Relaxed point defects in CdSiN2 (Pna21)

Each is one defect in a periodic cell, named by the atoms that it adds and removes. Nearby atoms may have rearranged, and its site needn't be the most stable one. Unless it was free, the lattice is the bulk crystal's, which may come from another functional.

Ge in place of one Cd atom (Cd15GeN32Si16, charge +2), relaxed in r2SCAN:
64
Lattice="-5.3795 -6.7143 5.2497 5.3795 -6.7143 5.2497 -5.3795 6.7143 5.2497" pbc="T T T"
N -2.015 2.224 2.245
Cd -0.431 -0.834 2.653
N -0.197 -3.899 4.348
N -2.905 0.553 4.373
N -3.374 -2.225 4.849
N -0.693 -1.142 4.863
Ge -4.853 -5.865 5.237
Cd -2.239 -4.145 5.243
Cd -4.999 0.85 5.214
Cd -2.233 2.516 5.247
Cd 0.401 -5.873 5.273
Cd 3.053 -4.176 5.253
Si -5.021 -2.56 5.282
Si 0.323 -2.516 5.259
Si -2.378 -0.835 5.267
Si -5.009 4.251 5.286
N -2.478 -7.278 6.974
N 2.886 -7.217 7.001
N -5.168 -2.809 6.977
N 0.186 -2.807 6.971
N -2.511 -0.536 6.982
N -5.224 3.917 6.973
N -4.698 -5.579 7.199
N 0.657 -5.548 7.531
N -2.025 -4.493 7.476
N -4.712 1.159 7.461
N -7.417 2.19 7.542
N -2.009 2.22 7.518
Si -2.993 -5.888 7.835
Si -5.723 -4.178 7.838
Cd -5.772 -0.816 7.844
Cd -0.437 -0.849 7.837
Cd -3.115 -9.252 7.872
Cd 2.294 -9.227 7.853
Cd -0.382 -7.557 7.859
Si 2.341 -5.851 7.914
Si -0.354 -4.162 7.896
Cd -3.093 -2.516 7.897
Si -3.041 0.847 7.885
Si -5.727 2.519 7.884
N -5.489 -3.912 9.547
N -2.914 -6.194 9.552
N -0.257 -3.773 9.6
N -2.903 0.568 9.602
N -0.083 -10.865 9.699
N -8.497 0.526 9.685
N -3.381 -8.939 10.11
N -0.7 -7.96 10.076
N -8.719 -2.239 10.119
N -3.297 -2.174 10.147
N -6.061 -1.141 10.099
N -0.518 -0.854 10.196
Si -2.366 -7.575 10.493
Cd -4.982 -5.903 10.48
Cd -2.294 -4.211 10.513
Si -5.003 -2.517 10.505
Si -7.729 -0.883 10.537
Si -2.343 -0.749 10.547
N -2.49 -7.247 12.221
N -5.174 -2.862 12.23
N -4.726 -5.617 12.714
Cd -3.106 -9.238 13.111
Si -3.067 -5.887 13.115
Si -5.707 -4.257 13.121

Ge in place of one Cd atom (Cd15GeN32Si16, charge +1, atomic moments summing to 0.8 μB), loosely relaxed in r2SCAN:
64
Lattice="-5.3795 -6.7143 5.2497 5.3795 -6.7143 5.2497 -5.3795 6.7143 5.2497" pbc="T T T"
N -2.012 2.209 2.225
Cd -0.406 -0.835 2.611
N -2.882 0.539 4.347
N -0.199 -3.907 4.358
N -3.359 -2.208 4.854
N -0.669 -1.151 4.853
Cd 0.415 -5.893 5.25
Ge -4.932 -5.829 5.212
Cd -2.26 -4.159 5.25
Cd 3.101 -4.205 5.233
Cd -4.97 0.819 5.238
Cd -2.271 2.511 5.242
Si -5.024 -2.508 5.271
Si 0.336 -2.528 5.267
Si -2.348 -0.834 5.256
Si -5.042 4.167 5.273
N -2.5 -7.276 6.983
N 2.896 -7.252 6.976
N -5.176 -2.805 6.971
N 0.191 -2.83 6.978
N -2.492 -0.535 6.968
N -5.203 3.876 6.981
N -4.684 -5.557 7.318
N 0.676 -5.58 7.493
N -2.014 -4.508 7.483
N -4.71 1.135 7.487
N -7.416 2.187 7.536
N -2.021 2.217 7.505
Si -5.722 -4.182 7.848
Cd -3.118 -9.256 7.881
Cd 2.282 -9.237 7.857
Cd -0.402 -7.554 7.863
Si -3.008 -5.885 7.863
Si 2.357 -5.879 7.884
Si -0.337 -4.206 7.89
Cd -3.089 -2.522 7.875
Cd -0.423 -0.853 7.87
Cd -5.793 -0.827 7.855
Si -3.031 0.832 7.886
Si -5.725 2.501 7.897
N -0.114 -10.673 9.624
N -2.918 -6.191 9.578
N -5.553 -3.908 9.56
N -0.217 -3.903 9.605
N -2.886 0.529 9.596
N -8.464 0.54 9.677
N -3.362 -8.948 10.125
N -0.691 -7.886 10.104
N -8.75 -2.241 10.119
N -3.364 -2.209 10.119
N -6.094 -1.139 10.098
N -0.653 -1.146 10.118
Si -2.369 -7.562 10.512
Cd -4.99 -5.892 10.488
Cd -2.297 -4.204 10.506
Si -5.052 -2.519 10.493
Si -7.766 -0.871 10.535
Si -2.353 -0.833 10.516
N -2.515 -7.249 12.236
N -5.192 -2.837 12.211
N -4.737 -5.591 12.733
Cd -3.104 -9.256 13.115
Si -3.074 -5.883 13.136
Si -5.721 -4.211 13.12

Ge in place of one Cd atom (Cd39GeN80Si40), loosely relaxed in r2SCAN:
160
Lattice="0 13.4287 0 5.3795 6.7143 -10.4993 -10.7589 6.7143 -5.2497" pbc="T T T"
N -2.503 12.89 -14.015
N -5.175 17.342 -14.025
N -2.479 19.614 -14.021
N -5.177 24.017 -14.022
N -4.673 14.61 -13.551
N -2.007 15.645 -13.517
N -4.707 21.279 -13.496
N -2.018 22.356 -13.509
Cd -5.764 12.618 -13.186
Cd -3.105 10.892 -13.125
Cd -0.411 12.601 -13.125
Si -3.014 14.275 -13.111
Si -5.709 15.964 -13.121
Si -0.332 15.95 -13.108
Cd -3.087 17.625 -13.125
Cd -5.797 19.319 -13.115
Cd -0.393 19.316 -13.123
Si -3.025 20.981 -13.105
Si -5.722 22.654 -13.107
Si -0.338 22.666 -13.113
N -0.198 9.536 -11.401
N -2.893 13.96 -11.402
N 2.478 13.957 -11.395
N -0.228 16.241 -11.394
N -5.583 16.254 -11.406
N -2.896 20.682 -11.393
N 2.492 20.657 -11.408
N -5.59 22.962 -11.394
N -3.365 11.209 -10.882
N 2.027 11.2 -10.879
N -6.048 12.286 -10.916
N -0.672 12.282 -10.884
N -3.375 17.933 -10.885
N 1.969 17.91 -10.888
N -6.065 19.005 -10.869
N -0.691 18.998 -10.883
Cd -2.28 9.238 -10.502
Cd 3.131 9.214 -10.521
Si -5.049 10.91 -10.493
Si 0.341 10.905 -10.485
Si -7.728 12.587 -10.506
Si -2.355 12.586 -10.487
Si 3.021 12.59 -10.48
Cd -4.983 14.258 -10.511
Cd 0.4 14.262 -10.498
Cd -7.67 15.949 -10.513
Cd -2.305 15.952 -10.5
Cd 3.099 15.959 -10.516
Si -5.053 17.627 -10.486
Si 0.306 17.615 -10.483
Si -7.747 19.309 -10.472
Si -2.365 19.308 -10.483
Si 3.013 19.263 -10.505
Cd -4.978 20.98 -10.501
Cd 0.414 20.969 -10.514
Cd -7.674 22.67 -10.498
N 2.897 6.17 -8.79
N -5.193 10.606 -8.778
N 0.201 10.605 -8.773
N -7.854 12.889 -8.79
N -2.494 12.891 -8.775
N 2.88 12.889 -8.766
N -5.187 17.324 -8.774
N 0.181 17.32 -8.769
N -7.891 19.612 -8.75
N -2.501 19.609 -8.77
N -4.713 7.861 -8.256
N 0.681 7.858 -8.27
N -2.016 8.925 -8.259
N 3.375 8.926 -8.272
N -4.709 14.575 -8.264
N 0.665 14.571 -8.255
N -7.397 15.639 -8.271
N -2.025 15.641 -8.259
N 3.357 15.636 -8.26
N -7.41 8.923 -8.234
Si 2.364 7.545 -7.879
Si -3.031 7.554 -7.858
Si -5.723 9.235 -7.858
Si -0.333 9.23 -7.864
Cd -8.476 10.917 -7.88
Cd -3.099 10.898 -7.884
Cd 2.286 10.894 -7.876
Cd -5.78 12.599 -7.88
Cd -0.407 12.592 -7.878
Si -8.398 14.257 -7.875
Si -3.03 14.264 -7.863
Si 2.345 14.265 -7.856
Si -5.722 15.949 -7.865
Si -0.346 15.946 -7.858
Cd -8.485 17.603 -7.876
Cd -3.1 17.617 -7.88
Cd 2.284 17.615 -7.897
Cd -5.791 19.314 -7.887
Cd -0.408 19.317 -7.891
Si -8.434 20.988 -7.852
N 2.494 7.246 -6.164
N -0.198 9.534 -6.152
N -8.252 13.962 -6.161
N -2.89 13.963 -6.151
N -5.593 16.261 -6.153
N -8.384 7.277 -6.098
N -2.899 7.254 -6.146
N -5.583 9.542 -6.146
N 2.477 13.966 -6.138
N -0.212 16.246 -6.146
N 2.013 4.5 -5.65
N -0.684 5.57 -5.648
N -8.727 11.233 -5.632
N -3.358 11.209 -5.638
N 2.013 11.214 -5.625
N -6.037 12.292 -5.632
N -0.675 12.281 -5.634
N -8.765 17.924 -5.635
N -3.384 17.94 -5.64
N -6.09 19.019 -5.643
Si 0.331 4.198 -5.251
Cd 0.409 7.539 -5.272
Ge -10.375 7.617 -5.307
Cd -4.978 7.551 -5.25
Cd -2.279 9.238 -5.25
Cd -4.972 14.272 -5.255
Cd -7.673 15.952 -5.255
Cd -2.3 15.962 -5.255
Si -2.362 5.878 -5.239
Cd -7.654 9.266 -5.246
Si -10.408 10.948 -5.234
Si -5.035 10.913 -5.232
Si 0.332 10.903 -5.23
Si -7.714 12.602 -5.235
Si -2.354 12.589 -5.237
Cd -10.332 14.232 -5.236
Cd 0.387 14.256 -5.249
Si -10.447 17.563 -5.247
Si -5.067 17.638 -5.243
Si -7.772 19.3 -5.221
N 0.206 3.9 -3.54
N -2.494 6.175 -3.525
N -5.173 10.609 -3.52
N 0.196 10.591 -3.52
N -2.49 12.898 -3.531
N -5.195 17.33 -3.53
N 0.683 7.835 -3.037
N -4.707 7.858 -3.009
N -2.013 8.915 -3.009
N -4.702 14.58 -3.014
N 0.652 14.575 -2.997
N -2.016 15.656 -3.003
Si -0.335 2.541 -2.624
Cd -3.109 4.193 -2.628
Cd -0.408 5.882 -2.631
Si -3.028 7.546 -2.608
Si -0.327 9.203 -2.617
Cd -3.08 10.901 -2.622
Cd -0.416 12.586 -2.596
Si -3.022 14.267 -2.615
N -0.145 2.868 -0.919
N -0.161 9.448 -0.902
N -0.677 5.586 -0.38
N -0.76 12.106 -0.439

Ge in place of one Cd atom (Cd15GeN32Si16, charge +2), loosely relaxed in HSE06:
64
Lattice="-5.3795 -6.7143 5.2497 5.3795 -6.7143 5.2497 -5.3795 6.7143 5.2497" pbc="T T T"
N -2.013 2.229 2.245
Cd -0.439 -0.833 2.647
N -0.2 -3.905 4.347
N -2.901 0.558 4.374
N -3.37 -2.225 4.848
N -0.689 -1.137 4.86
Ge -4.865 -5.87 5.233
Cd -2.236 -4.14 5.244
Cd -4.983 0.851 5.218
Cd 0.407 -5.874 5.275
Cd 3.063 -4.179 5.253
Si -5.019 -2.558 5.28
Si 0.322 -2.518 5.255
Si -2.375 -0.833 5.266
Cd -2.226 2.518 5.25
Si -5.015 4.246 5.283
N -2.481 -7.279 6.973
N 2.885 -7.22 7
N -5.166 -2.804 6.976
N 0.188 -2.802 6.97
N -2.507 -0.54 6.984
N -5.223 3.922 6.974
N -4.691 -5.58 7.187
N 0.661 -5.555 7.532
N -2.024 -4.488 7.473
N -4.709 1.155 7.462
N -7.418 2.194 7.544
N -2.009 2.225 7.52
Si -2.988 -5.885 7.836
Si -5.718 -4.177 7.832
Cd -5.779 -0.815 7.847
Cd -0.441 -0.845 7.841
Cd -3.123 -9.253 7.875
Cd 2.284 -9.227 7.853
Cd -0.393 -7.558 7.863
Si 2.346 -5.851 7.912
Si -0.349 -4.165 7.89
Cd -3.101 -2.517 7.899
Si -3.037 0.846 7.884
Si -5.724 2.517 7.88
N -5.494 -3.918 9.545
N -2.91 -6.189 9.556
N -0.26 -3.78 9.595
N -2.909 0.571 9.604
N -0.081 -10.869 9.701
N -8.508 0.529 9.695
N -3.38 -8.945 10.113
N -0.7 -7.955 10.079
N -8.723 -2.245 10.121
N -3.303 -2.178 10.144
N -6.062 -1.134 10.1
N -0.52 -0.853 10.198
Si -2.369 -7.576 10.495
Cd -4.97 -5.902 10.481
Cd -2.287 -4.207 10.515
Si -5.011 -2.519 10.502
Si -7.733 -0.888 10.537
Si -2.349 -0.75 10.544
N -2.488 -7.25 12.226
N -5.174 -2.857 12.231
N -4.723 -5.619 12.714
Cd -3.113 -9.238 13.114
Si -3.065 -5.886 13.118
Si -5.704 -4.257 13.118

Ge in place of one Cd atom (Cd15GeN32Si16, charge +1, atomic moments summing to 0.7 μB), loosely relaxed in HSE06:
64
Lattice="-5.3795 -6.7143 5.2497 5.3795 -6.7143 5.2497 -5.3795 6.7143 5.2497" pbc="T T T"
N -2.007 2.212 2.225
Cd -0.414 -0.835 2.604
N -2.878 0.544 4.349
N -0.2 -3.914 4.356
N -0.666 -1.145 4.849
N -3.358 -2.21 4.854
Ge -4.938 -5.835 5.208
Cd 3.112 -4.208 5.234
Cd -4.959 0.819 5.239
Cd -2.261 2.514 5.247
Cd 0.424 -5.894 5.252
Cd -2.25 -4.152 5.25
Si -5.026 -2.503 5.266
Si 0.334 -2.529 5.262
Si -2.347 -0.834 5.254
Si -5.051 4.163 5.268
N -2.504 -7.275 6.983
N 2.895 -7.253 6.975
N -5.174 -2.804 6.967
N 0.19 -2.824 6.976
N -2.49 -0.54 6.968
N -5.202 3.88 6.979
N -4.678 -5.559 7.301
N 0.676 -5.585 7.493
N -2.013 -4.502 7.48
N -4.707 1.128 7.488
N -7.415 2.193 7.54
N -2.019 2.222 7.511
Si -5.715 -4.184 7.846
Cd -3.126 -9.256 7.882
Cd 2.272 -9.235 7.857
Cd -0.412 -7.553 7.864
Si -3.005 -5.88 7.865
Si 2.36 -5.878 7.884
Si -0.333 -4.205 7.884
Cd -3.098 -2.522 7.879
Cd -0.431 -0.851 7.876
Cd -5.8 -0.827 7.855
Si -3.026 0.831 7.886
Si -5.72 2.499 7.892
N -0.108 -10.678 9.628
N -2.917 -6.187 9.581
N -5.554 -3.913 9.561
N -0.22 -3.914 9.602
N -2.888 0.53 9.599
N -8.475 0.542 9.687
N -3.362 -8.955 10.126
N -0.693 -7.878 10.104
N -8.756 -2.247 10.12
N -3.37 -2.215 10.119
N -6.095 -1.132 10.097
N -0.656 -1.146 10.117
Si -2.374 -7.563 10.513
Cd -4.98 -5.892 10.491
Cd -2.29 -4.202 10.508
Si -5.058 -2.52 10.493
Si -7.769 -0.878 10.536
Si -2.356 -0.837 10.514
N -2.514 -7.253 12.241
N -5.192 -2.83 12.214
N -4.734 -5.594 12.737
Cd -3.114 -9.258 13.116
Si -3.07 -5.88 13.137
Si -5.716 -4.21 13.119

Ge in place of one Cd atom (Cd15GeN32Si16), loosely relaxed in HSE06:
64
Lattice="-5.3795 -6.7143 5.2497 5.3795 -6.7143 5.2497 -5.3795 6.7143 5.2497" pbc="T T T"
N -2.007 2.207 2.216
Cd -0.39 -0.816 2.569
N -2.863 0.532 4.329
N -0.197 -3.906 4.359
N -0.651 -1.144 4.845
N -3.351 -2.206 4.861
Cd 0.43 -5.898 5.233
Ge -4.993 -5.815 5.173
Cd 3.137 -4.216 5.227
Si -2.329 -0.836 5.248
Cd -2.296 2.516 5.245
Cd -2.264 -4.17 5.26
Si -5.032 -2.481 5.266
Si 0.344 -2.527 5.267
Cd -4.933 0.798 5.259
Si -5.07 4.131 5.252
N -2.513 -7.262 6.99
N 2.904 -7.273 6.957
N -5.18 -2.8 6.975
N 0.2 -2.837 6.979
N -2.479 -0.533 6.958
N -5.184 3.868 6.977
N -4.674 -5.537 7.441
N 0.689 -5.601 7.464
N -1.999 -4.503 7.493
N -4.706 1.124 7.503
N -7.406 2.205 7.513
N -2.025 2.223 7.5
Cd -3.122 -9.247 7.882
Cd 2.269 -9.237 7.861
Cd -0.424 -7.547 7.873
Si -3.016 -5.869 7.891
Si 2.371 -5.893 7.863
Si -5.715 -4.186 7.872
Si -0.315 -4.227 7.886
Cd -3.091 -2.52 7.87
Cd -5.809 -0.83 7.871
Cd -0.418 -0.849 7.901
Si -3.02 0.828 7.886
Si -5.717 2.503 7.896
N -0.154 -10.562 9.587
N -2.902 -6.178 9.606
N -0.164 -3.99 9.606
N -5.612 -3.899 9.589
N -2.876 0.511 9.593
N -8.381 0.561 9.653
N -3.349 -8.948 10.129
N -0.68 -7.835 10.127
N -8.769 -2.231 10.115
N -3.423 -2.23 10.102
N -0.764 -1.334 10.05
N -6.107 -1.128 10.106
Si -2.365 -7.551 10.524
Cd -4.976 -5.876 10.493
Cd -2.273 -4.177 10.488
Si -5.091 -2.516 10.498
Si -2.364 -0.889 10.49
Si -7.783 -0.848 10.53
N -2.52 -7.25 12.245
N -5.201 -2.812 12.212
N -4.732 -5.574 12.759
Cd -3.108 -9.26 13.119
Si -3.054 -5.87 13.147
Si -5.725 -4.178 13.129
